Relaxed structures from a DFT study of Ni on Mo's site at the 1/2⟨111⟩ screw dislocation in Mo (Im-3m)

They can include metastable forms and reference structures, such as a clean host or a free molecule. Learned potentials proposed many of the starting structures, and made any amorphous part.

The defect in the dipole's cell (Mo692Ni), relaxed in PBEsol with the first 510 atoms held:
693
Lattice="26.8772 -24.396 1.3538 26.8772 24.396 -1.3538 0 0 8.1315" pbc="T T T"
Mo 27.551 21.079 -1.038
Mo 37.763 12.198 -0.619
Mo 14.741 12.197 -0.55
Mo 18.612 9.994 -0.378
Mo 33.944 9.976 -0.445
Mo 18.611 14.401 -0.379
Mo 33.944 14.419 -0.445
Mo 18.619 5.584 -0.28
Mo 22.465 7.778 -0.258
Mo 30.125 7.75 -0.296
Mo 26.304 9.98 -0.275
Mo 22.466 12.197 -0.3
Mo 30.128 12.197 -0.337
Mo 26.304 14.414 -0.275
Mo 22.464 16.616 -0.258
Mo 30.125 16.645 -0.294
Mo 30.104 3.303 -0.164
Mo 26.291 5.543 -0.197
Mo 26.291 18.851 -0.195
Mo 30.104 21.093 -0.162
Mo 18.591 1.157 -0.052
Mo 9.552 3.385 -0.087
Mo 22.445 3.35 -0.132
Mo 44.13 5.527 -0.096
Mo 26.25 1.105 -0.048
Mo 26.25 23.29 -0.046
Mo 40.315 3.336 0.076
Mo 9.573 7.785 0.066
Mo 33.864 -3.379 0.217
Mo 18.54 -3.298 0.217
Mo 37.721 -1.165 0.218
Mo 14.756 -1.093 0.219
Mo 40.31 7.77 0.152
Mo 46.767 -3.369 0.291
Mo 13.46 5.582 0.335
Mo 13.452 9.99 0.295
Mo 36.489 9.981 0.348
Mo 36.489 14.414 0.348
Mo 42.921 -1.168 0.367
Mo 4.481 -1.073 0.375
Mo 50.574 -1.123 0.409
Mo 36.49 5.544 0.408
Mo 14.707 -5.544 0.492
Mo 46.715 1.072 0.525
Mo 8.275 1.167 0.533
Mo 17.328 7.789 0.514
Mo 32.672 7.75 0.537
Mo 17.321 12.197 0.467
Mo 32.672 12.197 0.495
Mo 32.671 16.646 0.538
Mo 37.745 -9.991 0.606
Mo 37.737 -5.582 0.565
Mo 21.183 9.991 0.593
Mo 28.854 9.975 0.601
Mo 25.027 12.197 0.622
Mo 21.183 14.403 0.593
Mo 28.854 14.42 0.602
Mo 10.887 -7.77 0.749
Mo 36.44 1.092 0.681
Mo 13.476 1.164 0.683
Mo 32.656 3.297 0.683
Mo 17.332 3.379 0.684
Mo 28.844 5.531 0.683
Mo 21.181 5.573 0.682
Mo 25.023 7.767 0.661
Mo 25.022 16.627 0.661
Mo 21.18 18.821 0.681
Mo 28.843 18.864 0.685
Mo 41.624 -7.786 0.834
Mo 10.882 -3.336 0.824
Mo 28.804 1.088 0.845
Mo 24.998 3.333 0.777
Mo 42.866 3.307 0.773
Mo 8.274 5.585 0.841
Mo 24.997 21.062 0.779
Mo 24.946 -1.106 0.948
Mo 21.143 1.14 0.86
Mo 42.856 7.758 0.922
Mo 7.066 -5.528 0.996
Mo 41.644 -3.385 0.987
Mo 32.605 -1.158 0.952
Mo 17.288 -1.068 1.019
Mo 45.495 -5.585 1.072
Mo 39.037 1.108 1.125
Mo 12.16 3.405 1.129
Mo 39.036 5.555 1.128
Mo 12.16 7.783 1.13
Mo 39.037 9.986 1.128
Mo 49.321 -3.351 1.222
Mo 7.031 -1.067 1.238
Mo 17.254 -5.528 1.26
Mo 36.428 -3.385 1.264
Mo 45.468 -1.158 1.301
Mo 35.217 7.758 1.334
Mo 16.033 9.992 1.327
Mo 35.216 12.198 1.302
Mo 16.033 14.403 1.326
Mo 35.217 16.638 1.335
Mo 36.449 -7.785 1.418
Mo 13.438 -3.337 1.432
Mo 3.176 1.141 1.397
Mo 49.269 1.088 1.41
Mo 16.046 5.584 1.418
Mo 31.4 9.973 1.448
Mo 31.4 14.422 1.449
Mo 13.434 -12.198 1.52
Mo 13.433 -7.771 1.506
Mo 35.207 3.307 1.482
Mo 31.394 5.524 1.536
Mo 19.9 7.787 1.502
Mo 23.747 9.985 1.53
Mo 19.897 12.197 1.456
Mo 27.58 12.197 1.513
Mo 23.747 14.409 1.53
Mo 19.899 16.607 1.502
Mo 31.394 18.871 1.538
Mo 40.328 -9.991 1.648
Mo 41.633 1.091 1.572
Mo 10.846 1.166 1.581
Mo 45.417 3.297 1.571
Mo 6.988 3.379 1.576
Mo 19.891 3.368 1.649
Mo 23.737 5.558 1.61
Mo 27.576 7.757 1.552
Mo 27.576 16.637 1.553
Mo 23.736 18.836 1.611
Mo 40.336 -5.583 1.687
Mo 31.358 1.073 1.729
Mo 16.045 1.166 1.726
Mo 27.551 3.316 1.671
Mo 27.551 21.079 1.672
Mo 27.5 -23.273 1.845
Mo 9.613 -5.544 1.763
Mo 27.5 -1.123 1.845
Mo 23.697 1.122 1.766
Mo 41.583 5.543 1.848
Mo 44.204 -7.79 1.866
Mo 35.151 -1.167 1.885
Mo 19.838 -1.074 1.882
Mo 10.861 5.582 1.923
Mo 41.585 9.981 1.909
Mo 44.208 -3.379 2.035
Mo 5.78 -3.297 2.04
Mo 40.35 -1.167 2.029
Mo 9.564 -1.092 2.039
Mo 15.989 -3.308 2.129
Mo 37.763 7.77 2.105
Mo 37.763 12.198 2.091
Mo 35.15 -5.585 2.193
Mo 1.927 -1.089 2.201
Mo 48.02 -1.142 2.214
Mo 37.759 3.336 2.178
Mo 14.747 7.785 2.193
Mo 14.741 12.197 2.161
Mo 15.98 -7.759 2.277
Mo 51.823 1.105 2.303
Mo 5.729 1.157 2.31
Mo 14.768 3.384 2.347
Mo 18.612 9.994 2.332
Mo 33.944 9.976 2.265
Mo 18.611 14.401 2.332
Mo 33.944 14.419 2.266
Mo 44.165 1.067 2.373
Mo 33.943 5.527 2.351
Mo 18.619 5.584 2.431
Mo 30.125 7.75 2.415
Mo 26.304 9.98 2.436
Mo 22.466 12.197 2.411
Mo 30.128 12.197 2.373
Mo 26.304 14.414 2.436
Mo 30.125 16.645 2.417
Mo 39.037 -12.198 2.483
Mo 12.16 -9.986 2.483
Mo 39.036 -7.784 2.481
Mo 12.16 -5.555 2.483
Mo 39.037 -3.406 2.482
Mo 12.159 -1.109 2.486
Mo 30.104 3.303 2.546
Mo 26.291 5.543 2.514
Mo 22.465 7.778 2.452
Mo 22.464 16.616 2.452
Mo 26.291 18.851 2.515
Mo 30.104 21.093 2.549
Mo 33.908 1.067 2.592
Mo 9.552 3.385 2.624
Mo 22.445 3.35 2.579
Mo 44.13 5.527 2.615
Mo 26.25 1.105 2.663
Mo 18.591 1.157 2.659
Mo 26.25 23.29 2.665
Mo 42.922 -5.586 2.769
Mo 8.331 -3.307 2.838
Mo 22.392 -1.089 2.766
Mo 30.053 -1.141 2.751
Mo 40.315 3.336 2.786
Mo 9.573 7.785 2.777
Mo 33.864 -3.379 2.928
Mo 18.54 -3.298 2.928
Mo 37.721 -1.165 2.929
Mo 14.756 -1.093 2.93
Mo 40.31 7.77 2.862
Mo 46.767 -3.369 3.001
Mo 13.46 5.582 3.046
Mo 13.452 9.99 3.005
Mo 42.921 -1.168 3.078
Mo 4.481 -1.073 3.086
Mo 50.574 -1.123 3.12
Mo 36.49 5.544 3.118
Mo 36.489 9.981 3.058
Mo 36.489 14.414 3.059
Mo 14.707 -5.544 3.203
Mo 46.715 1.072 3.236
Mo 8.275 1.167 3.243
Mo 17.328 7.789 3.224
Mo 32.672 7.75 3.247
Mo 17.321 12.197 3.178
Mo 32.672 12.197 3.205
Mo 32.671 16.646 3.249
Mo 37.745 -14.406 3.317
Mo 14.708 -9.982 3.263
Mo 37.745 -9.991 3.316
Mo 37.737 -5.582 3.276
Mo 21.183 9.991 3.303
Mo 28.854 9.975 3.312
Mo 25.027 12.197 3.332
Mo 21.183 14.403 3.303
Mo 28.854 14.42 3.313
Mo 36.441 1.092 3.392
Mo 13.476 1.164 3.394
Mo 32.656 3.297 3.394
Mo 17.332 3.379 3.394
Mo 28.844 5.531 3.393
Mo 21.181 5.573 3.393
Mo 25.023 7.767 3.371
Mo 25.022 16.627 3.372
Mo 21.18 18.821 3.392
Mo 28.844 18.864 3.396
Mo 10.887 -7.77 3.459
Mo 41.624 -7.786 3.545
Mo 10.882 -3.336 3.535
Mo 24.998 3.333 3.488
Mo 42.866 3.307 3.483
Mo 24.997 21.062 3.489
Mo 21.143 1.14 3.571
Mo 28.804 1.088 3.556
Mo 8.274 5.585 3.552
Mo 42.856 7.758 3.633
Mo 7.066 -5.528 3.707
Mo 41.644 -3.385 3.697
Mo 32.605 -1.158 3.663
Mo 17.288 -1.068 3.73
Mo 24.946 -1.106 3.658
Mo 45.495 -5.585 3.782
Mo 39.037 1.108 3.835
Mo 12.16 3.405 3.839
Mo 39.036 5.555 3.839
Mo 12.16 7.783 3.84
Mo 39.037 9.986 3.839
Mo 49.321 -3.351 3.932
Mo 7.031 -1.067 3.949
Mo 17.254 -5.528 3.97
Mo 36.429 -3.385 3.975
Mo 45.468 -1.158 4.011
Mo 35.217 7.758 4.045
Mo 16.033 9.992 4.037
Mo 35.216 12.198 4.013
Mo 16.033 14.403 4.036
Mo 35.217 16.638 4.045
Mo 36.449 -7.785 4.129
Mo 13.438 -3.337 4.143
Mo 3.176 1.141 4.108
Mo 49.269 1.088 4.12
Mo 16.046 5.584 4.129
Mo 13.434 -12.198 4.23
Mo 13.433 -7.771 4.217
Mo 35.207 3.307 4.193
Mo 31.394 5.524 4.246
Mo 19.9 7.787 4.213
Mo 23.747 9.985 4.24
Mo 31.4 9.973 4.158
Mo 19.897 12.197 4.166
Mo 27.58 12.197 4.223
Mo 23.747 14.409 4.24
Mo 31.4 14.422 4.159
Mo 19.899 16.607 4.212
Mo 31.394 18.871 4.248
Mo 41.633 1.091 4.283
Mo 10.846 1.166 4.292
Mo 45.417 3.297 4.281
Mo 6.988 3.379 4.286
Mo 23.737 5.558 4.321
Mo 27.576 7.757 4.262
Mo 27.576 16.637 4.264
Mo 23.736 18.836 4.321
Mo 40.328 -9.991 4.359
Mo 40.336 -5.583 4.398
Mo 31.358 1.073 4.439
Mo 16.045 1.166 4.437
Mo 27.551 3.316 4.381
Mo 19.891 3.368 4.359
Mo 27.551 21.079 4.383
Mo 9.613 -5.544 4.473
Mo 23.697 1.122 4.476
Mo 27.5 -23.273 4.556
Mo 44.204 -7.79 4.576
Mo 35.151 -1.167 4.596
Mo 19.838 -1.074 4.593
Mo 27.5 -1.123 4.556
Mo 41.583 5.543 4.558
Mo 10.861 5.582 4.634
Mo 41.585 9.981 4.619
Mo 44.209 -3.379 4.746
Mo 40.351 -1.167 4.739
Mo 9.564 -1.092 4.749
Mo 5.78 -3.298 4.751
Mo 15.989 -3.308 4.839
Mo 37.763 7.77 4.815
Mo 37.763 12.198 4.802
Mo 35.15 -5.585 4.903
Mo 1.927 -1.089 4.911
Mo 48.02 -1.142 4.924
Mo 37.759 3.336 4.889
Mo 14.747 7.785 4.903
Mo 14.741 12.197 4.871
Mo 15.98 -7.759 4.987
Mo 51.823 1.105 5.013
Mo 5.729 1.157 5.021
Mo 18.612 9.994 5.043
Mo 33.944 9.976 4.976
Mo 18.611 14.401 5.042
Mo 33.944 14.419 4.976
Mo 44.165 1.067 5.083
Mo 14.768 3.384 5.058
Mo 33.943 5.527 5.062
Mo 18.619 5.584 5.141
Mo 30.125 7.75 5.125
Mo 26.304 9.98 5.146
Mo 22.466 12.197 5.121
Mo 30.128 12.197 5.084
Mo 26.304 14.414 5.146
Mo 30.125 16.645 5.127
Mo 39.037 -12.198 5.193
Mo 12.16 -9.986 5.193
Mo 39.036 -7.784 5.192
Mo 12.16 -5.555 5.193
Mo 39.037 -3.406 5.193
Mo 12.159 -1.109 5.196
Mo 26.291 5.543 5.224
Mo 22.465 7.778 5.163
Mo 22.464 16.616 5.163
Mo 26.291 18.851 5.226
Mo 33.908 1.067 5.302
Mo 30.104 3.303 5.257
Mo 9.552 3.385 5.334
Mo 22.445 3.35 5.289
Mo 44.13 5.527 5.325
Mo 30.104 21.093 5.259
Mo 26.25 1.105 5.373
Mo 18.591 1.157 5.369
Mo 26.25 23.29 5.375
Mo 42.922 -5.586 5.48
Mo 8.331 -3.307 5.549
Mo 22.392 -1.089 5.476
Mo 30.053 -1.141 5.462
Mo 40.315 3.336 5.497
Mo 9.573 7.785 5.487
Mo 33.864 -3.379 5.638
Mo 18.54 -3.298 5.638
Mo 37.721 -1.164 5.639
Mo 14.756 -1.093 5.64
Mo 40.31 7.77 5.573
Mo 46.767 -3.369 5.712
Mo 13.452 9.99 5.716
Mo 42.921 -1.168 5.788
Mo 4.481 -1.073 5.796
Mo 50.574 -1.123 5.83
Mo 36.49 5.544 5.829
Mo 13.46 5.582 5.756
Mo 36.489 9.981 5.769
Mo 36.489 14.414 5.769
Mo 14.707 -5.544 5.913
Mo 46.715 1.072 5.946
Mo 17.328 7.789 5.935
Mo 17.321 12.197 5.888
Mo 32.672 12.197 5.916
Mo 37.745 -14.406 6.027
Mo 14.708 -9.982 5.973
Mo 37.745 -9.991 6.027
Mo 37.737 -5.582 5.986
Mo 8.275 1.167 5.954
Mo 32.672 7.75 5.958
Mo 21.183 9.991 6.014
Mo 28.854 9.975 6.022
Mo 25.027 12.197 6.043
Mo 21.183 14.403 6.014
Mo 28.854 14.42 6.024
Mo 32.671 16.646 5.96
Mo 36.44 1.092 6.102
Mo 13.476 1.164 6.105
Mo 32.656 3.297 6.104
Mo 17.332 3.379 6.105
Mo 28.844 5.531 6.104
Mo 21.181 5.573 6.103
Mo 25.023 7.767 6.082
Mo 25.022 16.627 6.083
Mo 21.18 18.821 6.103
Mo 28.844 18.864 6.107
Mo 10.887 -7.77 6.17
Mo 10.882 -3.336 6.245
Mo 24.998 3.333 6.198
Mo 42.866 3.307 6.194
Mo 24.997 21.062 6.2
Mo 41.624 -7.786 6.255
Mo 21.143 1.14 6.281
Mo 28.804 1.088 6.266
Mo 8.274 5.585 6.262
Mo 42.856 7.758 6.343
Mo 7.066 -5.528 6.417
Mo 41.644 -3.385 6.408
Mo 32.605 -1.158 6.374
Mo 17.288 -1.068 6.44
Mo 24.946 -1.106 6.369
Mo 45.495 -5.585 6.493
Mo 39.037 1.108 6.546
Mo 39.036 5.555 6.55
Mo 39.037 9.986 6.549
Mo 49.321 -3.351 6.643
Mo 12.16 3.405 6.55
Mo 12.16 7.783 6.551
Mo 17.254 -5.528 6.681
Mo 36.428 -3.385 6.685
Mo 45.468 -1.158 6.722
Mo 7.031 -1.067 6.659
Mo 16.033 9.992 6.748
Mo 35.216 12.198 6.724
Mo 16.033 14.403 6.747
Mo 36.449 -7.785 6.839
Mo 3.176 1.141 6.819
Mo 49.269 1.088 6.83
Mo 16.046 5.584 6.839
Mo 35.217 7.758 6.756
Mo 35.217 16.638 6.756
Mo 13.434 -12.198 6.941
Mo 13.433 -7.771 6.927
Mo 13.438 -3.337 6.854
Mo 35.207 3.307 6.903
Mo 19.9 7.787 6.924
Mo 31.4 9.973 6.869
Mo 19.897 12.197 6.877
Mo 27.58 12.197 6.934
Mo 31.4 14.422 6.87
Mo 19.899 16.607 6.923
Mo 41.633 1.091 6.994
Mo 10.846 1.166 7.003
Mo 45.417 3.297 6.992
Mo 6.988 3.379 6.997
Mo 31.394 5.524 6.957
Mo 23.737 5.558 7.032
Mo 27.576 7.757 6.973
Mo 23.747 9.985 6.951
Mo 23.747 14.409 6.951
Mo 27.576 16.637 6.974
Mo 23.736 18.836 7.032
Mo 31.394 18.871 6.959
Mo 40.328 -9.991 7.069
Mo 40.336 -5.583 7.108
Mo 31.358 1.073 7.149
Mo 16.045 1.166 7.148
Mo 27.551 3.316 7.092
Mo 19.891 3.368 7.07
Mo 9.613 -5.544 7.184
Mo 23.697 1.122 7.187
Mo 27.5 -23.273 7.266
Mo 44.204 -7.79 7.287
Mo 35.152 -1.167 7.306
Mo 19.838 -1.074 7.304
Mo 27.5 -1.123 7.266
Mo 41.583 5.543 7.269
Mo 10.861 5.582 7.345
Mo 41.585 9.981 7.329
Mo 40.351 -1.167 7.449
Mo 44.209 -3.379 7.457
Mo 5.78 -3.297 7.462
Mo 15.989 -3.308 7.55
Mo 9.564 -1.092 7.46
Mo 37.763 7.77 7.526
Mo 35.15 -5.585 7.614
Mo 1.927 -1.089 7.622
Mo 48.02 -1.142 7.634
Mo 37.759 3.336 7.599
Mo 14.747 7.785 7.614
Mo 15.98 -7.759 7.698
Mo 51.823 1.105 7.724
Mo 5.729 1.157 7.732
Mo 44.165 1.067 7.793
Mo 14.768 3.384 7.769
Mo 33.943 5.527 7.772
Mo 39.037 -12.198 7.903
Mo 12.16 -9.986 7.904
Mo 39.036 -7.784 7.902
Mo 12.16 -5.555 7.904
Mo 39.037 -3.406 7.904
Mo 12.159 -1.109 7.907
Mo 33.908 1.067 8.012
Mo 42.922 -5.586 8.191
Mo 22.392 -1.089 8.187
Mo 30.053 -1.141 8.172
Mo 8.33 -3.307 8.26
Mo 37.745 -14.406 8.737
Mo 14.708 -9.982 8.684
Mo 4.429 3.369 0.609
Mo 46.681 5.526 0.72
Mo 28.752 -3.352 1.032
Mo 24.906 -18.847 1.096
Mo 24.906 -5.549 1.098
Mo 21.093 -3.306 1.066
Mo 32.577 -18.811 1.181
Mo 21.075 -16.643 1.194
Mo 28.733 -16.619 1.156
Mo 24.916 -14.374 1.202
Mo 21.069 -12.198 1.236
Mo 28.679 -12.198 1.229
Mo 24.916 -10.022 1.202
Mo 21.075 -7.754 1.196
Mo 28.732 -7.778 1.156
Mo 32.577 -5.585 1.18
Mo 17.254 -14.419 1.344
Mo 32.58 -14.4 1.279
Mo 17.254 -9.978 1.345
Mo 32.58 -9.997 1.279
Mo 36.454 -12.198 1.45
Mo 23.646 -21.077 1.939
Mo 23.646 -3.319 1.941
Mo 27.458 -18.831 2
Mo 27.458 -5.565 2.001
Mo 31.305 -3.369 1.962
Mo 23.624 -16.633 2.057
Mo 31.292 -16.604 2.109
Mo 27.451 -14.416 2.079
Mo 23.615 -12.197 2.098
Mo 27.45 -9.981 2.08
Mo 23.624 -7.763 2.059
Mo 31.292 -7.792 2.109
Mo 19.804 -5.527 2.076
Mo 19.803 -14.42 2.162
Mo 31.293 -12.198 2.155
Mo 19.804 -9.976 2.163
Mo 35.162 -14.403 2.286
Mo 15.982 -12.198 2.309
Mo 35.161 -9.993 2.285
Mo 47.97 3.303 2.419
Mo 26.199 -21.06 2.832
Mo 26.198 -3.336 2.834
Mo 22.355 -18.862 2.928
Mo 30.015 -18.819 2.928
Mo 26.174 -16.618 2.949
Mo 26.173 -7.777 2.95
Mo 30.014 -5.577 2.927
Mo 22.354 -5.535 2.93
Mo 22.351 -14.416 3.009
Mo 30.005 -14.399 3.019
Ni 26.188 -12.2 2.996
Mo 22.351 -9.98 3.01
Mo 30.005 -9.997 3.019
Mo 18.527 -16.645 3.072
Mo 33.867 -16.605 3.098
Mo 18.529 -12.198 3.114
Mo 33.872 -12.198 3.145
Mo 18.527 -7.752 3.074
Mo 33.866 -7.791 3.097
Mo 4.429 3.37 3.32
Mo 46.681 5.525 3.431
Mo 28.752 -21.043 3.742
Mo 28.751 -3.352 3.742
Mo 24.907 -18.845 3.806
Mo 24.906 -5.551 3.808
Mo 21.093 -3.305 3.776
Mo 32.577 -18.81 3.892
Mo 21.076 -16.641 3.905
Mo 28.729 -16.611 3.869
Mo 24.889 -14.418 3.886
Mo 21.077 -12.198 3.949
Mo 28.738 -12.197 3.914
Mo 24.889 -9.978 3.887
Mo 21.076 -7.755 3.907
Mo 28.728 -7.785 3.869
Mo 32.576 -5.586 3.89
Mo 32.579 -14.4 3.989
Mo 32.579 -9.996 3.989
Mo 17.256 -14.419 4.054
Mo 17.256 -9.978 4.055
Mo 36.455 -12.198 4.161
Mo 23.645 -21.078 4.649
Mo 27.459 -18.831 4.71
Mo 27.459 -5.565 4.711
Mo 31.305 -3.37 4.672
Mo 23.645 -3.318 4.651
Mo 23.62 -16.639 4.771
Mo 31.293 -16.605 4.819
Mo 27.423 -14.366 4.763
Mo 23.664 -12.198 4.783
Mo 27.423 -10.029 4.764
Mo 23.62 -7.757 4.773
Mo 31.292 -7.791 4.819
Mo 19.803 -5.526 4.786
Mo 19.801 -14.421 4.873
Mo 31.302 -12.198 4.869
Mo 19.802 -9.976 4.874
Mo 35.162 -14.403 4.996
Mo 15.984 -12.198 5.019
Mo 35.162 -9.994 4.995
Mo 47.971 3.305 5.13
Mo 26.199 -21.059 5.543
Mo 26.198 -3.337 5.544
Mo 22.355 -18.862 5.638
Mo 30.014 -18.818 5.639
Mo 30.014 -5.578 5.638
Mo 22.354 -5.535 5.641
Mo 26.174 -16.621 5.659
Mo 22.348 -14.417 5.719
Mo 30.007 -14.401 5.729
Mo 26.17 -12.198 5.705
Mo 22.348 -9.979 5.721
Mo 30.007 -9.995 5.729
Mo 26.174 -7.775 5.66
Mo 18.528 -16.645 5.783
Mo 33.867 -16.605 5.809
Mo 18.529 -12.198 5.825
Mo 18.528 -7.752 5.785
Mo 33.866 -7.792 5.808
Mo 33.871 -12.198 5.857
Mo 4.428 3.371 6.03
Mo 46.68 5.526 6.141
Mo 28.752 -21.044 6.452
Mo 24.905 -18.848 6.516
Mo 24.905 -5.548 6.518
Mo 28.751 -3.352 6.452
Mo 21.093 -3.306 6.486
Mo 32.578 -18.81 6.602
Mo 21.075 -16.643 6.615
Mo 28.722 -16.6 6.573
Mo 24.897 -14.408 6.595
Mo 28.724 -12.198 6.621
Mo 24.896 -9.988 6.596
Mo 21.076 -7.753 6.617
Mo 28.722 -7.796 6.573
Mo 32.577 -5.586 6.6
Mo 32.581 -14.399 6.7
Mo 21.088 -12.198 6.652
Mo 32.581 -9.997 6.7
Mo 17.255 -14.42 6.764
Mo 17.254 -9.977 6.765
Mo 36.453 -12.198 6.871
Mo 23.646 -21.078 7.361
Mo 27.46 -18.832 7.421
Mo 27.46 -5.564 7.422
Mo 31.304 -3.371 7.383
Mo 23.646 -3.318 7.363
Mo 23.63 -16.622 7.485
Mo 31.293 -16.606 7.53
Mo 27.445 -14.404 7.503
Mo 23.624 -12.198 7.522
Mo 27.445 -9.992 7.503
Mo 23.63 -7.774 7.487
Mo 31.293 -7.79 7.53
Mo 19.803 -5.527 7.497
Mo 19.801 -14.42 7.583
Mo 31.28 -12.198 7.583
Mo 19.801 -9.976 7.584
Mo 35.162 -14.404 7.707
Mo 15.984 -12.198 7.729
Mo 35.162 -9.993 7.706
Mo 47.97 3.304 7.841
Mo 26.199 -21.059 8.253
Mo 22.354 -18.862 8.348
Mo 30.014 -18.818 8.348
Mo 30.014 -5.578 8.347
Mo 26.199 -3.337 8.255
Mo 26.173 -16.622 8.37
Mo 22.349 -14.417 8.43
Mo 30.007 -14.4 8.44
Mo 26.169 -12.197 8.408
Mo 22.349 -9.979 8.431
Mo 30.007 -9.996 8.44
Mo 26.173 -7.774 8.371
Mo 22.354 -5.535 8.35
Mo 18.528 -16.645 8.493
Mo 33.866 -16.605 8.519
Mo 18.529 -12.198 8.535
Mo 18.528 -7.753 8.495
Mo 33.866 -7.791 8.518
Mo 33.872 -12.198 8.566
Mo 28.753 -21.044 9.163
